Relaxed structures from a DFT study of these cases:
- Sn on Ga's site with added F near the interface of amorphous Al2O3 on amorphous InGaZnO4
- Sn on Ga's site near the interface of amorphous Al2O3 on amorphous InGaZnO4

They can include metastable forms and reference structures, such as a clean host or a free molecule. Learned potentials proposed many of the starting structures, and made any amorphous part.

A periodic cell (Al52FGa19In20O158SnZn20), relaxed in r2SCAN:
271
Lattice="11 0 0 0 11 0 0 0 25.6374" pbc="T T T"
O 7.604 9.493 0.237
Ga 8.308 3.756 0.337
O 0.302 9.928 0.255
In 2.587 3.951 0.511
Zn 6.957 0.262 0.675
Zn 3.593 0.531 0.693
O 5.732 7.189 0.664
Ga 5.714 5.304 1.096
O 8.997 5.321 1.116
In 3.604 7.515 1.079
O 1.415 7.723 1.137
In 9.437 9.097 1.084
O 5.887 3.228 1.186
In 10.974 6.147 1.188
O 3.859 5.391 1.32
O 3.121 2.2 1.634
O 9.086 2.646 1.617
O 3.378 9.793 1.584
Zn 10.984 2.889 1.655
O 0.43 0.974 1.769
Zn 1.503 9.645 1.847
O 0.953 4.452 2.171
O 5.822 0.276 2.318
O 9.67 7.534 2.546
O 8.836 10.584 2.514
Ga 5.823 2.097 2.574
O 6.42 5.543 2.877
Zn 8.476 5.798 2.984
Ga 10.41 0.296 3.132
O 4.352 7.686 3.084
Ga 2.878 2.005 3.425
Zn 8.867 2.837 3.526
O 0.431 9.707 3.491
In 4.334 9.862 3.472
O 1.081 6.684 3.676
O 7.176 2.045 3.832
O 4.623 2.666 3.89
Zn 5.018 4.68 3.99
Ga 1.351 4.839 3.964
Ga 10.778 7.956 3.974
O 2.954 0.335 4.13
Zn 2.91 7.085 4.234
In 7.46 10.906 4.198
O 1.65 2.965 4.344
O 9.371 4.512 4.261
In 6.087 7.314 4.303
O 6.091 9.382 4.443
O 10.101 1.437 4.536
O 3.217 5.154 4.545
O 7.976 6.862 5.011
Zn 1.651 10.171 5.002
O 2.982 8.797 5.095
Ga 5.738 2.385 5.505
O 6.196 4.192 5.536
Zn 0.111 2.892 5.631
O 8.816 10.06 5.586
O 10.71 8.075 5.772
O 0.845 4.847 5.867
O 6.656 0.892 5.985
In 8.298 4.939 5.976
O 5.07 6.77 6.09
In 2.793 3.994 6.343
O 4.144 2.281 6.556
In 8.732 8.198 6.641
In 9.806 0.51 6.663
Zn 0.304 6.46 6.735
O 0.863 10.709 6.683
In 3.873 8.221 6.908
Zn 2.746 0.874 7.037
O 9.697 2.627 7.048
O 1.492 2.487 7.151
O 4.153 10.341 7.24
Zn 5.642 5.341 7.351
O 9.431 6.206 7.382
O 1.778 7.578 7.573
O 7.017 8.746 7.736
In 6.395 10.779 7.679
O 7.418 4.391 7.808
Ga 0.807 9.184 7.766
O 3.975 4.464 8.001
O 8.443 0.374 8.309
In 8.034 2.521 8.549
Ga 4.393 2.673 8.525
O 10.12 8.862 8.452
O 6.035 1.84 8.648
In 0.21 3.053 8.731
Zn 8.516 5.48 9.025
O 4.168 8.258 9.018
O 3.32 1.119 9.073
Ga 3.857 10.149 9.122
O 5.902 6.067 9.233
O 1.925 9.729 9.211
O 10.935 1.06 9.311
Zn 2.199 7.6 9.586
In 6.295 8.109 9.587
O 9.443 3.795 9.677
O 5.663 10.349 9.726
Zn 1.613 0.515 9.928
O 1.615 3.844 10.041
Ga 9.957 7.861 10.033
O 8.287 7.026 10.198
In 9.386 0.119 10.293
Ga 4.665 5.261 10.295
O 4.485 3.401 10.354
O 0.447 6.865 10.364
Zn 6.035 1.137 10.565
O 7.926 1.633 10.631
O 3.144 6.336 10.734
Ga 2.864 3.012 11.174
O 9.72 9.295 11.211
O 2.248 1.31 11.632
In 1.151 5.275 11.607
O 3.07 9.24 11.639
In 9.146 2.933 11.717
O 5.844 8.358 11.747
Ga 4.143 7.508 11.875
O 5.382 5.848 11.999
Zn 7.434 6.317 11.958
O 10.108 0.871 12.249
O 5.139 1.261 12.255
O 0.045 3.416 12.347
Zn 3.746 10.971 12.269
O 8.199 4.638 12.46
O 2.77 4.149 12.604
Ga 0.802 1.269 12.839
Ga 9.748 8.961 13.023
O 8.184 7.881 13.178
Ga 2.191 8.971 13.296
Zn 4.411 4.752 13.379
O 0.454 8.216 13.39
O 3.259 7.338 13.458
O 0.339 5.552 13.559
Sn 6.436 8.791 13.634
Ga 6.076 1.837 13.704
O 7.934 2.166 13.704
F 4.621 9.789 13.675
O 1.64 10.781 13.727
O 5.93 3.697 13.986
Al 0.001 3.904 14.127
Al 7.738 4.073 14.069
O 6.904 10.584 14.224
O 0.537 2.147 14.433
O 9.625 10.02 14.513
Al 0.542 6.9 14.601
In 9.367 1.095 14.875
O 9.372 3.79 14.937
O 7.425 5.612 15.029
O 5.672 7.678 15.219
O 2.767 9.07 15.182
O 4.129 5.669 15.3
Al 3.545 7.461 15.298
O 5.462 1.471 15.469
Al 1.806 10.464 15.525
O 1.914 6.633 15.623
O 10.16 7.27 15.606
O 3.064 3.313 15.759
Al 5.804 5.731 15.827
Al 6.388 0.023 15.857
O 0.705 4.191 15.907
Al 2.462 4.971 16.026
Al 9.794 9.036 15.998
Al 1.341 2.453 16.112
Al 8.595 6.531 16.056
O 2.203 0.948 16.303
O 8.159 8.313 16.32
O 8.037 0.317 16.435
Al 4.617 2.763 16.404
O 0.372 9.785 16.401
O 10.498 1.898 16.668
Al 9.738 3.575 16.746
O 5.722 4.148 16.787
O 5.532 9.782 16.773
Al 6.505 8.256 16.934
O 8.913 5.188 17.208
O 8.042 2.86 17.335
O 3.925 7.666 17.264
O 6.66 6.434 17.351
Al 7.247 4.389 17.653
O 2.493 5.208 17.802
Al 4.177 9.319 17.835
O 2.738 10.196 17.797
Al 7.952 1.223 17.935
O 4.284 1.955 17.929
O 1.556 2.613 18.057
Al 0.981 9.638 18.089
Al 2.632 1.053 18.162
Al 2.707 6.875 18.318
O 10.342 3.584 18.531
O 1.361 7.973 18.504
O 6.475 0.56 18.646
O 10.209 9.153 18.643
Al 10.894 1.835 18.674
Al 1.174 4.328 18.69
O 6.743 8.53 18.71
O 0.867 0.254 18.863
O 0.148 5.791 18.929
O 9.328 0.92 18.952
Al 9.475 5.104 19.241
Al 7.214 6.83 19.172
O 8.955 6.881 19.337
Al 10.713 7.492 19.292
O 7.465 4.808 19.354
Al 5.107 1.549 19.483
O 4.56 9.365 19.635
Al 9.498 10.346 19.727
Al 6.379 9.99 19.809
O 3.34 0.938 19.917
O 3.445 6.759 19.928
O 1.914 4.268 20.365
O 5.941 6.427 20.353
O 0.48 1.968 20.475
O 6.006 2.834 20.453
O 7.991 10.179 20.529
Al 4.835 7.797 20.739
Al 0.983 0.244 20.752
Al 6.159 4.661 20.807
O 5.575 0.383 20.882
O 2.072 9.791 20.871
O 9.778 4.749 20.964
O 0.124 7.515 21.021
Al 3.76 10.508 20.951
Al 2.965 5.514 21.078
O 10.454 10.421 21.15
Al 1.333 3.032 21.512
O 6.197 8.802 21.472
O 4.394 4.607 21.646
Al 6.612 1.684 21.829
Al 0.068 5.818 21.836
Al 1.672 8.208 21.797
O 3.618 8.249 22.016
O 1.837 6.308 22.175
Al 7.596 9.627 22.159
O 8.281 2.365 22.263
O 7.203 4.886 22.312
Al 8.886 4.221 22.41
O 2.722 2.49 22.532
O 1.026 0.512 22.568
O 0.455 4.011 22.656
O 3.883 10.948 22.768
Al 4.168 3.411 22.939
Al 10.626 10.276 22.92
O 6.992 0.12 23.011
O 9.068 9.099 23.018
O 5.634 2.438 23.132
O 9.799 5.968 23.111
Al 2.499 0.884 23.337
O 0.781 8.886 23.3
O 5.038 6.443 23.616
Al 4.165 7.916 23.643
Al 6.596 5.776 23.732
Al 5.363 10.835 23.748
Al 9.293 7.487 23.79
Al 8.731 1.75 23.885
O 10.017 0.553 24.217
O 9.332 3.562 24.218
O 7.595 7.181 24.21
O 5.382 9.131 24.261
Al 0.118 3.955 24.352
O 4.086 3.502 24.704
O 2.848 8.058 24.77
O 2.176 0.55 24.994
Al 5.736 2.663 25.03
Al 1.065 8.405 25.031
O 6.716 4.617 25.109
O 5.215 0.829 25.221
O 7.521 1.964 25.183
O 1.017 5.17 25.226
Al 6.582 8.239 25.223
O 10.284 7.68 25.252
O 0.604 2.592 25.36
Al 0.471 0.759 25.533

A periodic cell (Al52FGa19In20O158SnZn20, charge +1, net moment 1 μB), relaxed in r2SCAN:
271
Lattice="11 0 0 0 11 0 0 0 25.6374" pbc="T T T"
O 7.578 9.457 0.208
O 0.284 9.893 0.228
Ga 8.31 3.732 0.299
In 2.581 3.923 0.486
Zn 6.982 0.232 0.705
Zn 3.575 0.511 0.702
O 5.723 7.157 0.682
In 9.41 9.06 1.032
Ga 5.692 5.269 1.087
O 8.981 5.308 1.079
In 3.592 7.49 1.086
O 1.397 7.696 1.136
O 5.846 3.209 1.178
In 10.953 6.127 1.172
O 3.839 5.362 1.32
O 9.081 2.643 1.603
Zn 10.978 2.872 1.614
O 3.337 9.791 1.626
O 0.413 0.953 1.715
O 3.076 2.178 1.652
Zn 1.458 9.619 1.83
O 0.929 4.437 2.167
O 5.801 0.261 2.358
O 8.742 10.602 2.406
O 9.577 7.533 2.546
Ga 5.765 2.095 2.568
O 6.386 5.522 2.894
Zn 8.429 5.791 2.924
Ga 10.323 0.299 3.015
O 4.279 7.665 3.108
Ga 2.8 2.007 3.44
O 0.329 9.71 3.445
Zn 8.809 2.878 3.493
In 4.229 9.85 3.531
O 0.985 6.714 3.668
O 7.127 2.079 3.822
O 4.561 2.671 3.88
Ga 1.296 4.875 3.934
Zn 4.973 4.665 3.992
Ga 10.671 7.976 3.974
In 7.32 10.876 4.079
O 2.853 0.35 4.192
O 9.339 4.559 4.224
Zn 2.811 7.107 4.222
In 6.005 7.277 4.332
O 10.094 1.464 4.406
O 1.609 3.002 4.405
O 3.175 5.188 4.531
O 5.992 9.336 4.463
Zn 1.505 10.15 4.977
O 7.883 6.866 5.098
O 2.869 8.803 5.116
Ga 5.674 2.369 5.48
O 8.697 10.038 5.467
Zn 10.954 3.079 5.64
O 6.126 4.174 5.598
O 0.799 4.952 5.837
O 10.66 8.186 5.784
O 6.494 0.806 5.875
In 8.278 4.907 5.978
O 5.031 6.811 6.191
In 2.683 3.975 6.258
In 9.642 0.631 6.354
O 4.001 2.266 6.485
In 8.633 8.238 6.619
O 9.32 2.76 6.686
Zn 0.309 6.565 6.727
O 0.74 10.797 6.667
Zn 2.518 0.927 6.916
In 3.779 8.259 6.93
O 1.263 2.589 7.163
O 4.131 10.377 7.195
Zn 5.633 5.347 7.391
O 9.453 6.319 7.358
O 1.696 7.699 7.655
In 6.301 10.838 7.662
Ga 0.706 9.288 7.784
O 3.896 4.409 7.929
O 7.412 4.573 7.882
O 7.02 8.861 7.921
O 8.434 0.483 8.101
O 6.062 1.936 8.429
Ga 4.305 2.558 8.41
In 8.086 2.635 8.445
O 10.033 9.071 8.587
O 3.069 1.19 8.878
In 0.467 3.192 8.983
Zn 8.732 5.517 8.988
O 4.114 8.418 9.043
Ga 3.721 10.306 9.033
O 1.815 9.844 9.253
O 5.49 5.943 9.369
O 9.55 3.819 9.569
In 6.177 7.88 9.553
O 10.862 1.321 9.761
O 1.926 4.348 9.835
Ga 3.854 5.043 9.754
Zn 2.133 7.84 9.766
O 5.327 10.795 9.886
In 9.309 10.97 9.933
Zn 1.573 0.579 10.094
Ga 9.93 7.935 10.115
O 4.498 3.253 10.242
O 8.274 7.015 10.16
Zn 6.039 1.589 10.468
O 7.989 1.595 10.533
O 0.432 6.993 10.464
O 3.15 6.45 10.818
O 9.715 9.424 11.261
In 9.299 2.802 11.65
In 1.329 5.312 11.629
O 5.817 8.683 11.558
O 2.228 1.376 11.691
Ga 3.524 2.659 11.727
O 3.125 9.234 11.685
Zn 4.698 10.446 11.768
Zn 7.706 6.17 11.896
Ga 4.2 7.552 11.894
O 0.072 3.651 12.189
O 5.019 1.466 12.256
O 8.176 4.432 12.362
O 3.11 4.217 12.523
O 5.763 6.47 12.658
O 10.136 1.084 12.779
Ga 0.964 1.243 13.031
O 8.364 7.718 13.077
Ga 9.822 8.94 13.052
O 0.535 8.25 13.428
Ga 2.287 9.077 13.353
Zn 4.492 5.098 13.467
O 3.338 7.359 13.513
Sn 6.487 8.248 13.542
O 0.678 5.573 13.627
F 4.955 9.829 13.684
Ga 5.947 2.046 13.752
O 7.781 2.138 13.799
O 1.527 10.73 13.909
O 5.916 3.856 14.001
Al 0.12 3.959 14.024
Al 7.798 4.036 14.047
O 7.041 10.13 14.242
O 1.103 2.517 14.301
O 9.469 9.912 14.566
Al 0.655 6.947 14.652
In 9.338 1.073 14.808
O 9.491 3.779 14.801
O 7.505 5.573 15.037
O 2.965 9.136 15.18
O 5.723 7.598 15.324
O 5.413 1.374 15.41
O 4.157 5.679 15.404
Al 3.626 7.476 15.381
O 10.209 7.22 15.597
O 1.979 6.709 15.743
Al 1.902 10.426 15.666
Al 6.36 10.909 15.778
O 3.125 3.359 15.857
Al 5.864 5.645 15.865
Al 1.444 2.49 16.082
O 0.705 4.232 16.08
Al 2.488 5.004 16.106
Al 8.664 6.467 16.088
Al 9.815 8.962 16.061
O 7.982 0.275 16.344
O 2.274 0.969 16.321
O 10.582 1.861 16.419
Al 4.638 2.706 16.447
O 8.206 8.218 16.392
O 0.413 9.698 16.407
Al 9.884 3.558 16.66
O 5.799 4.045 16.782
O 5.561 9.736 16.796
Al 6.534 8.19 16.969
O 8.132 2.784 17.245
O 8.975 5.11 17.196
O 3.97 7.652 17.32
O 6.696 6.347 17.385
Al 7.331 4.286 17.643
O 2.732 10.143 17.733
Al 7.97 1.16 17.866
O 4.324 1.88 17.948
O 2.556 5.189 17.874
Al 4.203 9.305 17.858
O 1.571 2.556 18.083
Al 0.983 9.573 18.116
Al 2.652 1.02 18.174
Al 2.747 6.857 18.36
O 10.361 3.49 18.506
O 1.381 7.927 18.557
O 10.208 9.083 18.621
O 6.524 0.518 18.661
Al 10.938 1.788 18.73
Al 1.197 4.287 18.666
O 6.767 8.468 18.736
O 9.377 0.834 18.848
O 0.896 0.197 18.872
O 0.154 5.724 18.914
Al 9.498 5.017 19.235
Al 7.236 6.754 19.172
O 8.973 6.801 19.338
Al 10.719 7.418 19.299
O 7.506 4.706 19.35
Al 5.139 1.482 19.499
O 4.58 9.329 19.642
Al 9.509 10.292 19.707
Al 6.408 9.94 19.817
O 3.36 0.866 19.92
O 3.479 6.727 19.965
O 1.919 4.226 20.364
O 5.971 6.358 20.357
O 0.488 1.905 20.502
O 6.01 2.776 20.466
O 8.014 10.157 20.538
Al 1.006 0.18 20.765
Al 6.175 4.595 20.801
Al 4.871 7.742 20.753
O 5.596 0.324 20.895
O 2.086 9.732 20.867
O 9.803 4.676 20.962
O 0.131 7.45 21.024
Al 3.78 10.44 20.972
Al 2.982 5.462 21.082
O 10.47 10.363 21.131
Al 1.348 2.994 21.51
O 6.23 8.749 21.471
O 4.408 4.553 21.65
Al 6.619 1.631 21.835
Al 0.088 5.758 21.837
Al 1.686 8.151 21.791
O 3.645 8.234 22.018
O 1.86 6.268 22.18
Al 7.612 9.591 22.164
O 8.283 2.314 22.255
O 7.208 4.832 22.311
Al 8.886 4.167 22.398
O 2.729 2.431 22.521
O 1.036 0.439 22.577
O 0.488 3.98 22.656
O 3.9 10.909 22.78
Al 4.173 3.352 22.931
Al 10.632 10.217 22.907
O 7.01 0.079 23.032
O 9.081 9.051 23.015
O 5.635 2.377 23.141
O 9.808 5.91 23.108
Al 2.509 0.834 23.335
O 0.787 8.827 23.29
O 5.04 6.413 23.623
Al 4.162 7.885 23.646
Al 6.594 5.731 23.719
Al 9.293 7.431 23.775
Al 5.375 10.802 23.772
Al 8.716 1.694 23.877
O 10.014 0.513 24.201
O 9.333 3.516 24.203
O 7.595 7.135 24.205
Al 0.113 3.935 24.338
O 5.375 9.094 24.267
O 4.08 3.457 24.696
O 2.849 8.028 24.781
O 2.179 0.514 24.993
Al 5.731 2.621 25.031
Al 1.063 8.365 25.02
O 6.707 4.58 25.104
O 7.519 1.933 25.189
O 1.007 5.146 25.226
O 10.279 7.636 25.241
Al 6.568 8.186 25.213
O 5.218 0.79 25.253
O 0.614 2.568 25.335
Al 0.465 0.73 25.491

A periodic cell (Al52FGa19In20O158SnZn20, charge +1, net moment 1 μB), relaxed in r2SCAN:
271
Lattice="11 0 0 0 11 0 0 0 25.6374" pbc="T T T"
O 7.577 9.45 0.211
O 0.292 9.894 0.233
Ga 8.308 3.732 0.294
In 2.579 3.916 0.469
Zn 6.978 0.227 0.701
Zn 3.576 0.505 0.695
O 5.716 7.146 0.677
In 9.414 9.063 1.028
Ga 5.688 5.26 1.09
O 8.962 5.316 1.075
In 3.582 7.476 1.093
O 1.39 7.691 1.138
O 5.853 3.206 1.184
In 10.938 6.127 1.152
O 3.834 5.349 1.315
O 3.08 2.179 1.64
O 9.085 2.65 1.601
Zn 10.982 2.878 1.614
O 3.347 9.776 1.607
O 0.419 0.961 1.711
Zn 1.468 9.616 1.833
O 0.919 4.455 2.163
O 5.804 0.26 2.354
O 8.752 10.602 2.405
O 9.585 7.532 2.544
Ga 5.772 2.093 2.579
O 6.373 5.512 2.903
Zn 8.419 5.8 2.926
Ga 10.331 0.301 3.009
O 4.255 7.652 3.12
Ga 2.792 1.997 3.424
Zn 8.796 2.882 3.485
O 0.343 9.719 3.451
In 4.235 9.843 3.515
O 1.004 6.736 3.706
O 7.128 2.067 3.841
O 4.554 2.653 3.888
Ga 1.319 4.888 3.918
Zn 4.971 4.641 3.994
Ga 10.676 7.991 3.966
O 2.84 0.328 4.138
In 7.311 10.864 4.074
O 9.315 4.562 4.225
Zn 2.818 7.124 4.294
O 10.106 1.477 4.392
O 1.613 3.004 4.39
In 5.971 7.261 4.352
O 5.997 9.313 4.431
O 3.184 5.19 4.541
Zn 1.526 10.15 4.991
O 7.852 6.861 5.102
O 2.91 8.828 5.169
Ga 5.636 2.331 5.507
O 8.697 10.042 5.453
Zn 10.918 3.111 5.615
O 6.085 4.144 5.631
O 0.798 4.943 5.817
O 10.646 8.208 5.779
O 6.414 0.742 5.861
In 8.243 4.902 5.978
In 2.667 3.939 6.238
O 5.012 6.824 6.249
In 9.625 0.652 6.319
O 3.945 2.202 6.494
O 9.266 2.781 6.64
In 8.617 8.243 6.615
Zn 0.281 6.562 6.655
O 0.722 10.795 6.675
Zn 2.438 0.916 7.007
In 3.804 8.289 7.006
O 1.216 2.58 7.149
O 9.449 6.313 7.309
O 4.138 10.334 7.349
Zn 5.591 5.3 7.406
O 1.688 7.715 7.591
In 6.287 10.86 7.711
Ga 0.647 9.305 7.806
O 3.846 4.372 7.924
O 7.407 4.616 7.911
O 6.987 8.86 7.899
O 8.427 0.506 8.062
O 6.057 1.979 8.364
Ga 4.275 2.535 8.406
In 8.086 2.668 8.434
O 9.992 9.043 8.623
O 3.021 1.178 8.931
In 0.508 3.145 9.005
Zn 8.827 5.52 8.963
Ga 3.736 10.336 9.2
O 4.117 8.443 9.274
O 1.779 9.775 9.295
O 5.369 5.942 9.351
O 9.597 3.813 9.541
In 6.258 7.789 9.523
Zn 1.896 7.655 9.554
O 10.89 1.302 9.796
O 1.937 4.351 9.84
Ga 3.794 5.025 9.782
In 9.307 10.977 9.867
O 5.374 10.904 9.951
O 8.206 7.006 10.103
Zn 1.562 0.481 10.22
O 4.508 3.227 10.214
O 0.301 6.841 10.321
Ga 9.846 7.933 10.283
O 8.002 1.619 10.495
Zn 6.05 1.724 10.454
O 2.99 6.551 10.783
O 9.799 9.546 11.259
Ga 3.97 8.005 11.355
O 5.753 8.666 11.45
In 9.353 2.765 11.639
In 1.298 5.319 11.614
O 2.186 1.489 11.707
Ga 3.537 2.698 11.736
O 3.225 9.717 11.721
Zn 7.921 6.139 11.92
Zn 5.059 10.604 11.979
O 0.07 3.71 12.21
O 5.048 1.602 12.299
O 8.199 4.341 12.333
O 9.689 7.178 12.339
O 3.245 4.353 12.384
O 6.143 6.356 12.654
O 10.198 1.116 12.812
Ga 10.099 8.97 13.003
Ga 1.015 1.275 13.108
Zn 4.678 5.206 13.286
O 3.903 7.731 13.314
F 7.999 8.34 13.279
O 0.878 8.307 13.378
Ga 2.51 9.279 13.4
Sn 6.009 8.164 13.464
O 0.868 5.565 13.65
Ga 5.95 2.135 13.819
O 7.784 2.132 13.814
O 5.917 10.164 13.891
Al 0.162 3.998 14.04
Al 7.851 4.048 14.04
O 1.634 10.812 14.022
O 5.971 3.933 14.08
O 1.194 2.596 14.305
O 9.684 9.902 14.505
Al 0.758 6.994 14.58
In 9.325 1.024 14.782
O 9.534 3.804 14.786
O 7.586 5.598 15.027
O 3.177 9.215 15.189
O 4.2 5.723 15.301
O 5.317 1.439 15.419
O 5.756 7.596 15.4
O 10.263 7.21 15.462
Al 3.753 7.521 15.483
Al 6.127 10.855 15.556
O 2.082 6.798 15.667
Al 5.918 5.634 15.816
Al 2.01 10.423 15.779
O 3.143 3.412 15.878
Al 9.918 8.94 15.97
O 7.795 0.22 16.126
Al 1.482 2.527 16.092
O 0.723 4.269 16.091
Al 2.523 5.059 16.058
Al 8.727 6.472 16.084
O 2.318 1.008 16.362
O 10.601 1.857 16.375
O 8.325 8.235 16.414
O 0.508 9.628 16.43
Al 4.633 2.754 16.488
Al 9.895 3.547 16.635
O 5.805 4.085 16.806
O 5.576 9.731 16.793
Al 6.639 8.23 16.964
O 8.123 2.741 17.167
O 9.004 5.097 17.187
O 6.764 6.371 17.369
O 3.983 7.65 17.363
Al 7.364 4.261 17.627
Al 7.91 1.076 17.707
O 2.761 10.134 17.712
O 2.559 5.222 17.84
Al 4.246 9.304 17.88
O 4.326 1.933 17.992
O 1.566 2.573 18.083
Al 2.663 1.048 18.199
Al 1.005 9.548 18.159
Al 2.779 6.853 18.405
O 10.34 3.47 18.488
O 6.521 0.5 18.649
Al 1.207 4.297 18.637
O 1.413 7.907 18.601
O 9.356 0.762 18.695
Al 10.917 1.771 18.687
O 6.808 8.487 18.736
O 10.256 9.068 18.674
O 0.917 0.202 18.855
O 0.156 5.713 18.91
Al 7.255 6.754 19.149
Al 9.503 4.999 19.235
O 7.529 4.676 19.336
O 8.986 6.786 19.348
Al 10.728 7.404 19.322
Al 5.16 1.476 19.507
O 4.598 9.315 19.655
Al 9.502 10.295 19.686
Al 6.423 9.949 19.818
O 3.369 0.845 19.927
O 3.512 6.709 19.996
O 1.927 4.227 20.349
O 6 6.35 20.341
O 0.468 1.904 20.475
O 6.027 2.767 20.475
O 8.021 10.184 20.547
Al 1.005 0.186 20.75
Al 6.197 4.585 20.787
Al 4.902 7.728 20.773
O 5.609 0.317 20.901
O 2.075 9.723 20.852
O 9.816 4.664 20.964
O 0.136 7.433 21.046
Al 3.779 10.413 20.983
Al 2.994 5.443 21.098
O 10.46 10.39 21.118
Al 1.343 2.987 21.485
O 6.255 8.738 21.479
O 4.427 4.541 21.648
Al 6.633 1.623 21.835
Al 0.101 5.745 21.847
Al 1.69 8.147 21.794
O 3.656 8.264 22.016
O 1.878 6.264 22.189
Al 7.628 9.594 22.165
O 8.293 2.308 22.256
O 7.217 4.827 22.306
Al 8.891 4.158 22.396
O 2.733 2.429 22.499
O 1.042 0.446 22.56
O 0.504 3.972 22.651
O 3.903 10.909 22.782
Al 4.183 3.335 22.92
Al 10.638 10.222 22.894
O 7.024 0.076 23.042
O 9.095 9.047 23.01
O 5.643 2.36 23.142
O 9.817 5.899 23.115
Al 2.512 0.838 23.325
O 0.798 8.838 23.288
O 5.048 6.426 23.593
Al 4.163 7.894 23.647
Al 6.595 5.729 23.71
Al 9.295 7.426 23.768
Al 5.381 10.805 23.771
Al 8.719 1.686 23.878
O 10.024 0.512 24.198
O 9.337 3.511 24.203
O 7.598 7.13 24.204
Al 0.116 3.932 24.331
O 5.376 9.097 24.272
O 4.082 3.449 24.685
O 2.848 8.017 24.782
O 2.18 0.515 24.983
Al 5.735 2.62 25.03
Al 1.066 8.369 25.019
O 6.697 4.572 25.095
O 7.523 1.932 25.191
O 1.005 5.146 25.217
O 10.281 7.64 25.234
Al 6.567 8.18 25.213
O 5.222 0.788 25.255
O 0.622 2.571 25.334
Al 0.47 0.731 25.49
